Relaxed surfaces of LaCu3O4 (Pm-3n)

Miller indices refer to the conventional cell with roughly a = 5.8 Å. A slab's termination, or an adsorbate's site, needn't be the most stable one. Unless it was free, the lattice is the bulk crystal's, which may come from another functional.

A (110) slab (24 Cu, 8 La and 32 O atoms), relaxed in RPBE:
64
Lattice="5.8532 0 0 0 8.2799 0 0 0 32.1998" pbc="T T F"
O 1.373 4.357 7.873
O 1.553 8.063 7.873
Cu 1.463 6.21 7.983
Cu 2.995 0.898 8.153
Cu 5.785 3.242 8.153
O 4.39 2.07 8.653
La 0.054 0.206 9.685
La 2.873 3.934 9.685
O 1.463 6.21 9.999
O 1.463 2.07 10.107
O 4.39 6.21 10.06
Cu 5.832 5.188 10.92
Cu 2.948 7.231 10.92
O 4.4 0.156 11.859
O 4.38 3.984 11.859
O 1.451 4.144 11.908
O 1.475 8.276 11.908
Cu 1.463 2.07 12.002
Cu 4.39 2.07 12.014
Cu 2.91 5.169 12.843
Cu 0.017 7.251 12.843
O 4.39 6.21 13.805
O 1.463 6.21 13.875
O 1.463 2.07 14.008
La 5.817 4.152 13.997
La 2.963 8.267 13.997
O 4.39 2.07 14.287
Cu 0.012 1.004 15.108
Cu 2.914 3.135 15.108
Cu 1.463 6.21 16.036
O 1.465 4.237 16.052
O 4.392 4.237 16.148
O 1.461 8.183 16.052
O 4.388 8.183 16.148
Cu 4.39 6.21 16.164
Cu 2.939 1.004 17.091
Cu 5.841 3.135 17.091
O 1.463 2.07 17.913
O 4.39 2.07 18.192
La 2.89 4.152 18.203
La 0.037 8.267 18.203
O 4.39 6.21 18.325
O 1.463 6.21 18.395
Cu 5.837 5.169 19.357
Cu 2.943 7.251 19.357
Cu 1.463 2.07 20.185
Cu 4.39 2.07 20.198
O 1.473 0.156 20.34
O 1.454 3.984 20.34
O 4.378 4.144 20.292
O 4.402 8.276 20.292
Cu 2.905 5.188 21.28
Cu 0.021 7.231 21.28
O 4.39 2.07 22.092
O 1.463 6.21 22.14
O 4.39 6.21 22.201
La 2.98 0.206 22.515
La 5.8 3.934 22.515
O 1.463 2.07 23.547
Cu 0.068 0.898 24.047
Cu 2.858 3.242 24.047
Cu 4.39 6.21 24.217
O 4.3 4.357 24.327
O 4.48 8.063 24.327

A (110) slab with H added as an adsorbate (48 Cu, 1 H, 16 La and 64 O atoms), relaxed in RPBE with the first 70 atoms held:
129
Lattice="5.8532 8.2799 0 -5.8532 8.2799 0 0 0 32.1998" pbc="T T F"
O 1.373 4.357 6.623
O -4.3 8.063 6.623
O 1.553 8.063 6.623
O 1.373 12.637 6.623
Cu -4.39 6.21 6.733
Cu 1.463 6.21 6.733
Cu -0.068 3.242 6.903
Cu -2.858 9.178 6.903
Cu 2.995 9.178 6.903
Cu -0.068 11.522 6.903
O -1.463 2.07 7.403
O -1.463 10.35 7.403
La 0.054 0.206 8.435
La 0.054 8.486 8.435
La -2.98 12.213 8.435
La 2.873 12.213 8.435
O -4.39 6.21 8.749
O 1.463 6.21 8.749
O -1.463 6.21 8.81
O 4.39 6.21 8.81
O 1.463 2.07 8.857
O 1.463 10.35 8.857
Cu -0.021 5.188 9.67
Cu -2.905 7.231 9.67
Cu 2.948 7.231 9.67
Cu -0.021 13.468 9.67
O -1.473 3.984 10.609
O -1.454 8.436 10.609
O 4.4 8.436 10.609
O -1.473 12.264 10.609
O 1.451 4.144 10.658
O -4.378 8.276 10.658
O 1.475 8.276 10.658
O 1.451 12.424 10.658
Cu -1.463 2.07 10.764
Cu 1.463 2.07 10.752
Cu -1.463 10.35 10.764
Cu 1.463 10.35 10.752
Cu -2.943 5.169 11.593
Cu 2.91 5.169 11.593
Cu 0.017 7.251 11.593
Cu 0.017 15.531 11.593
O -4.39 6.21 12.625
O -1.463 6.21 12.555
O 1.463 6.21 12.625
O 4.39 6.21 12.555
La -0.037 4.152 12.747
La -2.89 8.267 12.747
La 2.963 8.267 12.747
La -0.037 12.432 12.747
O 1.463 2.07 12.758
O 1.463 10.35 12.758
O -1.463 2.07 13.037
O -1.463 10.35 13.037
Cu 0.012 1.004 13.858
Cu 0.012 9.284 13.858
Cu -2.939 11.415 13.858
Cu 2.914 11.415 13.858
O 1.465 4.237 14.802
Cu -4.39 6.21 14.786
Cu 1.463 6.21 14.786
O -4.392 8.183 14.802
O 1.461 8.183 14.802
O 1.465 12.517 14.802
O -1.461 4.237 14.898
Cu -1.463 6.21 14.914
Cu 4.39 6.21 14.914
O -1.465 8.183 14.898
O 4.388 8.183 14.898
O -1.461 12.517 14.898
Cu -0.014 3.137 15.842
Cu -2.914 9.287 15.842
Cu 2.936 9.285 15.842
Cu -0.013 11.418 15.84
O 1.463 2.072 16.667
O 1.459 10.353 16.663
La -5.813 8.271 16.944
O -1.464 10.358 16.948
O 4.386 10.351 16.944
La 2.887 4.152 16.959
La 0.029 8.27 16.952
La 2.892 12.431 16.956
O -1.446 14.476 17.044
O -4.388 6.213 17.146
O -1.46 6.203 17.08
O 1.46 6.213 17.137
Cu -0.023 5.16 18.112
Cu -2.918 7.248 18.106
Cu 2.942 7.237 18.065
Cu -0.017 13.459 18.107
Cu 1.445 2.078 18.935
Cu -1.466 10.365 18.948
Cu 1.434 10.383 18.937
O -1.471 8.279 19.039
O 4.378 8.263 19.012
Cu 4.389 10.328 18.955
O 1.447 3.996 19.099
O -1.488 4.12 19.059
O -4.409 8.442 19.101
O 1.457 8.471 19.104
O 1.441 12.291 19.1
O -1.479 12.458 19.059
Cu -2.97 5.194 20.039
Cu 2.908 5.235 20.049
Cu -0.015 7.236 20.029
Cu 0.005 15.534 20.039
O -1.473 10.367 20.841
O -1.485 6.201 20.944
O 1.457 6.258 20.893
O 4.407 10.265 20.867
O 1.442 14.514 20.908
O 4.4 6.298 21.015
La 2.896 8.437 21.138
La -0.083 3.915 21.242
La -2.872 8.492 21.252
La -0.092 12.253 21.267
O 1.455 2.069 22.268
O 1.478 10.272 22.258
Cu 0.059 9.138 22.777
Cu -3.017 11.503 22.827
Cu 2.847 11.473 22.752
Cu 0.089 0.978 22.911
Cu -1.494 6.186 22.963
O -1.579 4.325 23.059
Cu 4.332 6.139 23.147
O -1.398 8.044 23.08
O -1.557 12.583 23.117
O 4.477 8.083 23.406
H 4.19 8.33 24.3

A (110) slab with S added as an adsorbate (48 Cu, 16 La, 64 O and 1 S atoms), relaxed in RPBE with the first 70 atoms held:
129
Lattice="5.8532 8.2799 0 -5.8532 8.2799 0 0 0 32.1998" pbc="T T F"
O 1.373 4.357 6.623
O -4.3 8.063 6.623
O 1.553 8.063 6.623
O 1.373 12.637 6.623
Cu -4.39 6.21 6.733
Cu 1.463 6.21 6.733
Cu -0.068 3.242 6.903
Cu -2.858 9.178 6.903
Cu 2.995 9.178 6.903
Cu -0.068 11.522 6.903
O -1.463 2.07 7.403
O -1.463 10.35 7.403
La 0.054 0.206 8.435
La 0.054 8.486 8.435
La -2.98 12.213 8.435
La 2.873 12.213 8.435
O -4.39 6.21 8.749
O 1.463 6.21 8.749
O -1.463 6.21 8.81
O 4.39 6.21 8.81
O 1.463 2.07 8.857
O 1.463 10.35 8.857
Cu -0.021 5.188 9.67
Cu -2.905 7.231 9.67
Cu 2.948 7.231 9.67
Cu -0.021 13.468 9.67
O -1.473 3.984 10.609
O -1.454 8.436 10.609
O 4.4 8.436 10.609
O -1.473 12.264 10.609
O 1.451 4.144 10.658
O -4.378 8.276 10.658
O 1.475 8.276 10.658
O 1.451 12.424 10.658
Cu -1.463 2.07 10.764
Cu 1.463 2.07 10.752
Cu -1.463 10.35 10.764
Cu 1.463 10.35 10.752
Cu -2.943 5.169 11.593
Cu 2.91 5.169 11.593
Cu 0.017 7.251 11.593
Cu 0.017 15.531 11.593
O -4.39 6.21 12.625
O -1.463 6.21 12.555
O 1.463 6.21 12.625
O 4.39 6.21 12.555
La -0.037 4.152 12.747
La -2.89 8.267 12.747
La 2.963 8.267 12.747
La -0.037 12.432 12.747
O 1.463 2.07 12.758
O 1.463 10.35 12.758
O -1.463 2.07 13.037
O -1.463 10.35 13.037
Cu 0.012 1.004 13.858
Cu 0.012 9.284 13.858
Cu -2.939 11.415 13.858
Cu 2.914 11.415 13.858
O 1.465 4.237 14.802
Cu -4.39 6.21 14.786
Cu 1.463 6.21 14.786
O -4.392 8.183 14.802
O 1.461 8.183 14.802
O 1.465 12.517 14.802
O -1.461 4.237 14.898
Cu -1.463 6.21 14.914
Cu 4.39 6.21 14.914
O -1.465 8.183 14.898
O 4.388 8.183 14.898
O -1.461 12.517 14.898
Cu -0.007 3.138 15.844
Cu -2.91 9.28 15.841
Cu 2.941 9.287 15.842
Cu -0.011 11.412 15.841
O -4.382 10.344 16.66
O 1.466 10.353 16.666
O -1.455 2.077 16.942
La -5.817 8.267 16.95
La 2.888 12.435 16.949
La 2.906 4.146 16.953
O -1.485 6.234 17.046
La 0.038 8.273 16.961
O -1.461 10.338 16.958
O 1.467 6.207 17.12
O -1.454 14.484 17.086
O 1.463 14.489 17.159
Cu -0.012 5.187 18.058
Cu -2.909 7.246 18.119
Cu 2.949 7.256 18.095
Cu 0 13.444 18.122
Cu -1.457 2.095 18.946
Cu -4.352 10.315 18.93
Cu 1.478 10.354 18.936
O -1.451 4.171 19.008
O 4.42 8.299 19.039
Cu -1.467 10.325 18.968
O 1.499 3.95 19.086
O -1.457 8.246 19.076
O -4.368 8.41 19.106
O 1.469 8.437 19.083
O 1.486 12.268 19.12
O -1.438 12.402 19.051
Cu -2.91 5.192 20.047
Cu 2.968 5.186 20.024
Cu 0.06 15.492 20.019
Cu 0.019 7.199 20.05
O -1.471 2.145 20.844
O -4.342 6.212 20.926
O 1.506 6.196 20.86
O -1.475 10.324 20.862
O -1.409 14.505 20.94
La 0.069 3.977 21.126
O -1.445 6.134 21.053
La 3.02 8.463 21.197
La -2.878 8.442 21.317
La -0.057 12.181 21.285
O 1.452 2.14 22.301
O 1.409 10.29 22.326
Cu -3.004 11.575 22.805
Cu 0.022 9.16 22.857
Cu 4.427 6.263 22.974
O 4.511 8.127 23.019
Cu -0.191 1.364 23.094
O -1.533 12.671 23.074
Cu -1.116 6.312 23.159
O -1.454 8.118 23.172
Cu 2.873 10.915 23.289
O -0.486 4.546 23.533
S -1.143 3.175 24.235

A (110) slab with S added as an adsorbate (48 Cu, 16 La, 64 O and 1 S atoms), relaxed in RPBE with the first 70 atoms held:
129
Lattice="5.8532 8.2799 0 -5.8532 8.2799 0 0 0 32.1998" pbc="T T F"
O 1.373 4.357 6.623
O -4.3 8.063 6.623
O 1.553 8.063 6.623
O 1.373 12.637 6.623
Cu -4.39 6.21 6.733
Cu 1.463 6.21 6.733
Cu -0.068 3.242 6.903
Cu -2.858 9.178 6.903
Cu 2.995 9.178 6.903
Cu -0.068 11.522 6.903
O -1.463 2.07 7.403
O -1.463 10.35 7.403
La 0.054 0.206 8.435
La 0.054 8.486 8.435
La -2.98 12.213 8.435
La 2.873 12.213 8.435
O -4.39 6.21 8.749
O 1.463 6.21 8.749
O -1.463 6.21 8.81
O 4.39 6.21 8.81
O 1.463 2.07 8.857
O 1.463 10.35 8.857
Cu -0.021 5.188 9.67
Cu -2.905 7.231 9.67
Cu 2.948 7.231 9.67
Cu -0.021 13.468 9.67
O -1.473 3.984 10.609
O -1.454 8.436 10.609
O 4.4 8.436 10.609
O -1.473 12.264 10.609
O 1.451 4.144 10.658
O -4.378 8.276 10.658
O 1.475 8.276 10.658
O 1.451 12.424 10.658
Cu -1.463 2.07 10.764
Cu 1.463 2.07 10.752
Cu -1.463 10.35 10.764
Cu 1.463 10.35 10.752
Cu -2.943 5.169 11.593
Cu 2.91 5.169 11.593
Cu 0.017 7.251 11.593
Cu 0.017 15.531 11.593
O -4.39 6.21 12.625
O -1.463 6.21 12.555
O 1.463 6.21 12.625
O 4.39 6.21 12.555
La -0.037 4.152 12.747
La -2.89 8.267 12.747
La 2.963 8.267 12.747
La -0.037 12.432 12.747
O 1.463 2.07 12.758
O 1.463 10.35 12.758
O -1.463 2.07 13.037
O -1.463 10.35 13.037
Cu 0.012 1.004 13.858
Cu 0.012 9.284 13.858
Cu -2.939 11.415 13.858
Cu 2.914 11.415 13.858
O 1.465 4.237 14.802
Cu -4.39 6.21 14.786
Cu 1.463 6.21 14.786
O -4.392 8.183 14.802
O 1.461 8.183 14.802
O 1.465 12.517 14.802
O -1.461 4.237 14.898
Cu -1.463 6.21 14.914
Cu 4.39 6.21 14.914
O -1.465 8.183 14.898
O 4.388 8.183 14.898
O -1.461 12.517 14.898
Cu -0.009 3.139 15.841
Cu -2.913 9.284 15.844
Cu 2.94 9.288 15.84
Cu -0.013 11.415 15.841
O -4.388 10.351 16.664
O 1.465 10.353 16.663
O -1.458 2.08 16.942
La -5.822 8.268 16.949
La 2.901 4.152 16.955
La 0.036 8.269 16.953
O -1.461 10.349 16.954
La 2.889 12.433 16.96
O -1.451 6.198 17.055
O 1.467 6.214 17.13
O -1.462 14.489 17.084
O 1.46 14.49 17.144
Cu -0.014 5.176 18.099
Cu -2.914 7.231 18.084
Cu 2.934 7.26 18.098
Cu -0.02 13.448 18.123
Cu -1.456 2.092 18.948
Cu 1.443 2.092 18.92
Cu 1.453 10.359 18.926
O -1.473 8.244 19.028
O 4.38 8.294 19.034
Cu -1.459 10.324 18.966
O 1.457 4.005 19.074
O -1.471 4.168 19.054
O 1.458 8.445 19.09
O -4.406 8.458 19.101
O 1.455 12.271 19.101
O -1.48 12.411 19.058
Cu 2.888 5.197 20.025
Cu -0.016 7.217 20.038
Cu -0.022 15.52 20.026
Cu -2.967 5.207 20.067
O -1.45 2.08 20.838
O 1.424 6.212 20.893
O 4.349 6.225 20.934
O -1.465 10.28 20.873
O 1.418 14.509 20.889
O -1.514 6.26 21.061
La -2.96 8.465 21.172
La 2.973 8.509 21.235
La -0.03 3.988 21.258
La -0.08 12.185 21.262
O 1.453 2.058 22.22
O 1.523 10.481 22.321
Cu 0.032 0.916 22.74
Cu -3.008 11.506 22.738
Cu 2.968 11.538 22.842
Cu 4.357 6.216 22.948
O 4.447 8.073 23.048
Cu -1.732 6.037 23.115
O -1.584 12.639 23.051
O -1.377 4.242 23.175
Cu 0.439 9.474 23.44
O -2.135 7.837 23.484
S -0.874 8.21 24.521

A (110) slab (48 Cu, 16 La and 64 O atoms), relaxed in RPBE with the first 70 atoms held:
128
Lattice="5.8532 8.2799 0 -5.8532 8.2799 0 0 0 32.1998" pbc="T T F"
O 1.373 4.357 6.623
O -4.3 8.063 6.623
O 1.553 8.063 6.623
O 1.373 12.637 6.623
Cu -4.39 6.21 6.733
Cu 1.463 6.21 6.733
Cu -0.068 3.242 6.903
Cu -2.858 9.178 6.903
Cu 2.995 9.178 6.903
Cu -0.068 11.522 6.903
O -1.463 2.07 7.403
O -1.463 10.35 7.403
La 0.054 0.206 8.435
La 0.054 8.486 8.435
La -2.98 12.213 8.435
La 2.873 12.213 8.435
O -4.39 6.21 8.749
O 1.463 6.21 8.749
O -1.463 6.21 8.81
O 4.39 6.21 8.81
O 1.463 2.07 8.857
O 1.463 10.35 8.857
Cu -0.021 5.188 9.67
Cu -2.905 7.231 9.67
Cu 2.948 7.231 9.67
Cu -0.021 13.468 9.67
O -1.473 3.984 10.609
O -1.454 8.436 10.609
O 4.4 8.436 10.609
O -1.473 12.264 10.609
O 1.451 4.144 10.658
O -4.378 8.276 10.658
O 1.475 8.276 10.658
O 1.451 12.424 10.658
Cu -1.463 2.07 10.764
Cu 1.463 2.07 10.752
Cu -1.463 10.35 10.764
Cu 1.463 10.35 10.752
Cu -2.943 5.169 11.593
Cu 2.91 5.169 11.593
Cu 0.017 7.251 11.593
Cu 0.017 15.531 11.593
O -4.39 6.21 12.625
O -1.463 6.21 12.555
O 1.463 6.21 12.625
O 4.39 6.21 12.555
La -0.037 4.152 12.747
La -2.89 8.267 12.747
La 2.963 8.267 12.747
La -0.037 12.432 12.747
O 1.463 2.07 12.758
O 1.463 10.35 12.758
O -1.463 2.07 13.037
O -1.463 10.35 13.037
Cu 0.012 1.004 13.858
Cu 0.012 9.284 13.858
Cu -2.939 11.415 13.858
Cu 2.914 11.415 13.858
O 1.465 4.237 14.802
Cu -4.39 6.21 14.786
Cu 1.463 6.21 14.786
O -4.392 8.183 14.802
O 1.461 8.183 14.802
O 1.465 12.517 14.802
O -1.461 4.237 14.898
Cu -1.463 6.21 14.914
Cu 4.39 6.21 14.914
O -1.465 8.183 14.898
O 4.388 8.183 14.898
O -1.461 12.517 14.898
Cu -0.01 3.136 15.842
Cu -2.912 9.286 15.841
Cu 2.941 9.286 15.841
Cu -0.01 11.416 15.842
O -4.387 10.351 16.665
O 1.466 10.351 16.665
O -1.459 2.071 16.942
O -1.459 10.351 16.942
La 2.893 4.153 16.954
La -5.814 8.267 16.953
La 0.039 8.267 16.953
La 2.893 12.434 16.954
O -4.387 6.21 17.147
O -1.462 6.211 17.075
O 1.466 6.21 17.146
O 4.391 6.211 17.075
Cu -0.013 5.17 18.108
Cu -2.907 7.252 18.108
Cu 2.946 7.252 18.108
Cu -0.013 13.45 18.109
Cu -1.458 2.07 18.947
Cu 1.469 10.35 18.933
Cu -4.385 10.35 18.934
Cu -1.458 10.351 18.947
O -1.47 4.145 19.041
O -1.448 8.276 19.042
O 4.406 8.276 19.042
O -1.471 12.425 19.042
O 1.46 3.984 19.095
O -4.377 8.437 19.091
O 1.477 8.436 19.091
O 1.46 12.264 19.095
Cu -2.943 5.19 20.03
Cu 2.91 5.189 20.03
Cu 0.027 7.232 20.03
Cu 0.026 15.512 20.031
O -1.459 2.071 20.84
O -1.456 10.349 20.842
O -4.384 6.212 20.893
O 1.47 6.212 20.893
O -1.458 6.209 20.951
O -1.459 14.491 20.951
La -0.049 3.934 21.265
La -2.867 8.485 21.264
La 2.986 8.485 21.264
La -0.048 12.214 21.265
O -4.384 10.348 22.291
O 1.469 10.35 22.292
Cu 0.074 0.898 22.794
Cu 0.074 9.179 22.794
Cu -2.989 11.52 22.793
Cu 2.864 11.521 22.796
Cu -1.457 6.211 22.969
Cu -1.458 14.49 22.968
O -1.549 4.358 23.077
O -1.368 8.064 23.077
O 4.485 8.063 23.077
O -1.549 12.636 23.076
